Relaxed structures: P4/nmm BiOCl(001) on I-42d CuBSe2(101)

4 cells of BiOCl(001) on 2 of CuBSe2(101), with [110] along [010]; the film is strained by −0.2% and −4.2% in the plane and +3.5% along its normal. The learned potential PET-MAD placed the film on the substrate, for up to three pairs of terminations. DFT then relaxed up to 6 Å on each side of the interface, with the rest of the substrate held and the rest of the film rigid, and the same atoms of each slab alone.

The interface (16 B, 24 Bi, 24 Cl, 16 Cu, 24 O and 32 Se atoms), relaxed in r2SCAN+rVV10:
136
Lattice="5.2733 0 0 0 10.9908 0 0 0 53.76" pbc="T T F"
Se 3.919 0.525 6.637
Se 1.282 6.02 6.637
Se 3.727 3.812 7.335
Se 1.09 9.307 7.335
B 2.926 1.992 7.52
B 0.29 7.487 7.52
B 2.629 5.412 8.055
B 5.266 10.907 8.055
Se 1.237 1.632 8.45
Se 3.874 7.128 8.45
Cu 5.215 3.471 9.182
Cu 2.579 8.966 9.182
Se 1.568 5.069 9.809
Se 4.205 10.565 9.809
Cu 2.64 1.29 10.342
Cu 0.004 6.785 10.342
Se 3.953 3.096 11.158
Se 1.316 8.592 11.158
B 2.634 4.658 11.533
B 5.271 10.153 11.533
Se 1.075 0.86 12.101
Se 3.712 6.356 12.101
B 0 2.55 12.679
B 2.637 8.046 12.679
Se 1.318 4.124 13.044
Se 3.955 9.619 13.044
Cu 2.637 0.435 13.836
Cu 0 5.931 13.836
Se 4.198 2.125 14.414
Se 1.562 7.621 14.414
Cu 2.637 3.815 14.993
Cu 0 9.311 14.993
Se 1.318 0.127 15.784
Se 3.955 5.622 15.784
B 0 1.7 16.149
B 2.637 7.196 16.149
Se 1.075 3.39 16.728
Se 3.712 8.886 16.728
B 0 5.08 17.306
B 2.637 10.576 17.306
Se 3.955 1.159 17.671
Se 1.318 6.654 17.671
Cu 2.637 2.965 18.463
Cu 0 8.461 18.463
Se 4.198 4.652 19.041
Se 1.558 10.155 19.044
Cu 5.239 0.822 19.641
Cu 2.628 6.322 19.615
Se 1.297 2.647 20.37
Se 3.925 8.142 20.39
B 0.01 4.209 20.772
B 2.63 9.718 20.782
Se 1.071 5.91 21.334
Se 3.685 0.424 21.375
B 2.557 2.135 21.914
B 5.199 7.573 21.931
Se 3.928 3.682 22.276
Se 1.215 9.222 22.279
Cu 2.858 5.728 22.794
Cu 0.209 0.352 22.869
Cu 2.675 8.169 23.602
Se 1.897 1.713 23.786
Se 4.561 7.026 23.8
Cu 5.166 2.759 24
Cl 4.582 3.163 26.337
Cl 1.952 5.944 26.507
Cl 4.588 8.777 26.642
Cl 1.925 0.339 26.664
Bi 1.94 3.184 27.921
Bi 4.578 5.962 27.928
Bi 4.576 0.411 27.971
Bi 1.938 8.696 27.974
O 0.621 1.832 29.222
O 3.254 1.834 29.223
O 0.62 4.555 29.184
O 3.264 4.556 29.182
O 0.619 7.298 29.24
O 3.267 7.296 29.238
O 0.619 10.058 29.271
O 3.258 10.058 29.271
Bi 1.939 0.456 30.526
Bi 4.576 3.192 30.494
Bi 1.941 5.925 30.494
Bi 4.576 8.676 30.542
Cl 4.577 0.441 31.89
Cl 1.94 3.188 31.89
Cl 4.577 5.936 31.89
Cl 1.94 8.684 31.89
Cl 1.938 0.441 34.161
Cl 4.575 3.188 34.161
Cl 1.938 5.936 34.161
Cl 4.575 8.684 34.161
Bi 4.574 0.442 35.54
Bi 1.937 3.19 35.54
Bi 4.574 5.938 35.54
Bi 1.937 8.685 35.54
O 0.62 1.814 36.828
O 3.256 1.815 36.829
O 0.62 4.563 36.829
O 3.256 4.562 36.828
O 0.62 7.309 36.828
O 3.256 7.311 36.829
O 0.62 10.058 36.829
O 3.256 10.057 36.828
Bi 1.942 0.442 38.119
Bi 4.578 3.19 38.119
Bi 1.942 5.938 38.119
Bi 4.578 8.685 38.119
Cl 4.577 0.441 39.498
Cl 1.94 3.188 39.498
Cl 4.577 5.936 39.498
Cl 1.94 8.684 39.498
Cl 1.938 0.441 41.769
Cl 4.575 3.188 41.769
Cl 1.938 5.936 41.769
Cl 4.575 8.684 41.769
Bi 4.573 0.448 43.155
Bi 1.936 3.196 43.155
Bi 4.573 5.944 43.155
Bi 1.936 8.691 43.155
O 0.62 1.819 44.437
O 3.258 1.82 44.436
O 0.621 4.568 44.436
O 3.257 4.567 44.437
O 0.62 7.314 44.437
O 3.258 7.316 44.436
O 0.621 10.064 44.436
O 3.257 10.062 44.437
Bi 1.942 0.445 45.721
Bi 4.578 3.193 45.721
Bi 1.942 5.941 45.721
Bi 4.578 8.688 45.721
Cl 4.581 0.444 47.138
Cl 1.944 3.192 47.138
Cl 4.581 5.94 47.138
Cl 1.944 8.688 47.138

The strained slab of P4/nmm BiOCl(001) alone (24 Bi, 24 Cl and 24 O atoms), relaxed in r2SCAN+rVV10:
72
Lattice="5.2733 0 0 0 10.9908 0 0 0 34.56" pbc="T T F"
Cl 1.935 0.449 6.974
Cl 4.572 3.195 6.972
Cl 1.933 5.946 6.971
Cl 4.572 8.692 6.973
Bi 4.571 0.449 8.391
Bi 1.935 3.197 8.389
Bi 4.57 5.944 8.389
Bi 1.934 8.692 8.391
O 0.615 1.824 9.674
O 3.252 1.823 9.677
O 0.615 4.57 9.676
O 3.252 4.57 9.676
O 0.615 7.318 9.675
O 3.251 7.319 9.676
O 0.615 10.066 9.677
O 3.251 10.067 9.675
Bi 1.931 0.452 10.956
Bi 4.569 3.2 10.956
Bi 1.932 5.948 10.956
Bi 4.569 8.695 10.956
Cl 4.572 0.446 12.341
Cl 1.936 3.193 12.341
Cl 4.572 5.941 12.341
Cl 1.936 8.689 12.341
Cl 1.934 0.446 14.612
Cl 4.571 3.194 14.612
Cl 1.934 5.941 14.612
Cl 4.571 8.689 14.612
Bi 4.569 0.447 15.991
Bi 1.933 3.195 15.991
Bi 4.569 5.943 15.991
Bi 1.933 8.69 15.991
O 0.615 1.819 17.28
O 3.252 1.82 17.28
O 0.615 4.568 17.28
O 3.252 4.567 17.28
O 0.615 7.314 17.28
O 3.252 7.316 17.28
O 0.615 10.063 17.28
O 3.252 10.062 17.28
Bi 1.937 0.447 18.57
Bi 4.574 3.195 18.57
Bi 1.937 5.943 18.57
Bi 4.574 8.691 18.57
Cl 4.572 0.446 19.949
Cl 1.936 3.193 19.949
Cl 4.572 5.941 19.949
Cl 1.936 8.689 19.949
Cl 1.934 0.446 22.22
Cl 4.571 3.194 22.22
Cl 1.934 5.941 22.22
Cl 4.571 8.689 22.22
Bi 4.568 0.453 23.606
Bi 1.932 3.201 23.606
Bi 4.568 5.949 23.606
Bi 1.932 8.696 23.606
O 0.616 1.824 24.888
O 3.253 1.826 24.887
O 0.617 4.573 24.887
O 3.252 4.572 24.888
O 0.616 7.319 24.888
O 3.253 7.321 24.887
O 0.617 10.069 24.887
O 3.252 10.067 24.888
Bi 1.937 0.451 26.172
Bi 4.574 3.198 26.172
Bi 1.937 5.946 26.172
Bi 4.574 8.694 26.172
Cl 4.576 0.45 27.589
Cl 1.94 3.197 27.589
Cl 4.576 5.945 27.589
Cl 1.94 8.693 27.589

The interface (16 B, 24 Bi, 24 Cl, 16 Cu, 24 O and 32 Se atoms), relaxed in r2SCAN+rVV10:
136
Lattice="5.2733 0 0 0 10.9908 0 0 0 53.76" pbc="T T F"
Se 1.959 2.655 6.55
Se 4.596 8.151 6.55
Cu 0.083 1.523 6.82
Cu 2.72 7.018 6.82
Cu 0.25 3.924 7.602
Cu 2.887 9.419 7.602
Se 3.881 0.511 8.152
Se 1.244 6.006 8.152
B 2.577 2.156 8.45
B 5.213 7.652 8.45
Se 3.709 3.82 9.079
Se 1.072 9.315 9.079
B 0.003 0.025 9.648
B 2.639 5.52 9.648
Se 1.303 1.599 10.015
Se 3.94 7.095 10.015
Cu 5.271 3.41 10.805
Cu 2.634 8.906 10.805
Se 1.562 5.089 11.38
Se 4.199 10.585 11.38
Cu 2.637 1.285 11.954
Cu 0 6.781 11.954
Se 3.955 3.092 12.746
Se 1.318 8.588 12.746
B 2.637 4.666 13.111
B 0 10.161 13.111
Se 1.075 0.86 13.69
Se 3.712 6.356 13.69
B 0 2.55 14.268
B 2.637 8.046 14.268
Se 1.318 4.124 14.633
Se 3.955 9.619 14.633
Cu 2.637 0.435 15.425
Cu 0 5.931 15.425
Se 4.198 2.125 16.003
Se 1.562 7.621 16.003
Cu 2.637 3.815 16.581
Cu 0 9.311 16.581
Se 1.318 0.127 17.373
Se 3.955 5.622 17.373
B 0 1.7 17.738
B 2.637 7.196 17.738
Se 1.075 3.39 18.316
Se 3.712 8.886 18.316
B 5.262 5.087 18.884
B 2.627 10.584 18.879
Se 3.944 1.156 19.258
Se 1.305 6.651 19.258
Cu 2.623 2.951 20.113
Cu 5.258 8.447 20.116
Se 4.195 4.68 20.604
Se 1.557 10.182 20.591
Cu 5.187 0.787 21.245
Cu 2.546 6.271 21.239
Se 1.205 2.621 21.962
Se 3.827 8.108 21.956
B 5.251 4.339 22.35
B 2.615 9.835 22.329
B 2.917 2.257 22.827
B 0.278 7.758 22.804
Se 3.699 0.43 23.081
Se 1.066 5.934 23.08
Se 1.246 9.233 23.704
Se 3.922 3.694 23.756
Cl 2.555 2.281 26.633
Cl 5.265 5.094 26.663
Cl 2.65 7.764 26.657
Cl 5.208 10.576 26.665
Bi 5.234 2.31 28.049
Bi 2.605 5.068 28.054
Bi 5.241 7.803 28.062
Bi 2.598 10.554 28.056
O 1.271 0.943 29.329
O 3.906 0.935 29.332
O 1.279 3.683 29.327
O 3.918 3.685 29.338
O 1.297 6.429 29.34
O 3.931 6.436 29.338
O 1.286 9.182 29.346
O 3.922 9.18 29.335
Bi 2.597 2.315 30.614
Bi 5.241 5.054 30.619
Bi 2.605 7.809 30.625
Bi 5.236 10.556 30.618
Cl 5.238 2.312 31.997
Cl 2.602 5.059 31.997
Cl 5.238 7.807 31.997
Cl 2.602 10.555 31.997
Cl 2.6 2.312 34.267
Cl 5.237 5.059 34.267
Cl 2.6 7.807 34.267
Cl 5.237 10.555 34.267
Bi 5.235 2.313 35.646
Bi 2.599 5.061 35.646
Bi 5.235 7.809 35.646
Bi 2.599 10.556 35.646
O 1.281 0.938 36.936
O 3.918 0.937 36.935
O 1.281 3.685 36.935
O 3.918 3.686 36.936
O 1.281 6.434 36.936
O 3.918 6.433 36.935
O 1.281 9.18 36.935
O 3.918 9.181 36.936
Bi 2.603 2.313 38.225
Bi 5.24 5.061 38.225
Bi 2.603 7.809 38.225
Bi 5.24 10.556 38.225
Cl 5.238 2.312 39.605
Cl 2.602 5.059 39.605
Cl 5.238 7.807 39.605
Cl 2.602 10.555 39.605
Cl 2.6 2.312 41.875
Cl 5.237 5.059 41.875
Cl 2.6 7.807 41.875
Cl 5.237 10.555 41.875
Bi 5.234 2.319 43.261
Bi 2.598 5.067 43.261
Bi 5.234 7.814 43.261
Bi 2.598 10.562 43.261
O 1.283 0.944 44.542
O 3.918 0.942 44.544
O 1.282 3.69 44.544
O 3.919 3.691 44.542
O 1.283 6.439 44.542
O 3.918 6.438 44.544
O 1.282 9.185 44.544
O 3.919 9.187 44.542
Bi 2.603 2.316 45.828
Bi 5.24 5.064 45.828
Bi 2.603 7.812 45.828
Bi 5.24 10.559 45.828
Cl 5.242 2.315 47.245
Cl 2.606 5.063 47.245
Cl 5.242 7.811 47.245
Cl 2.606 10.558 47.245
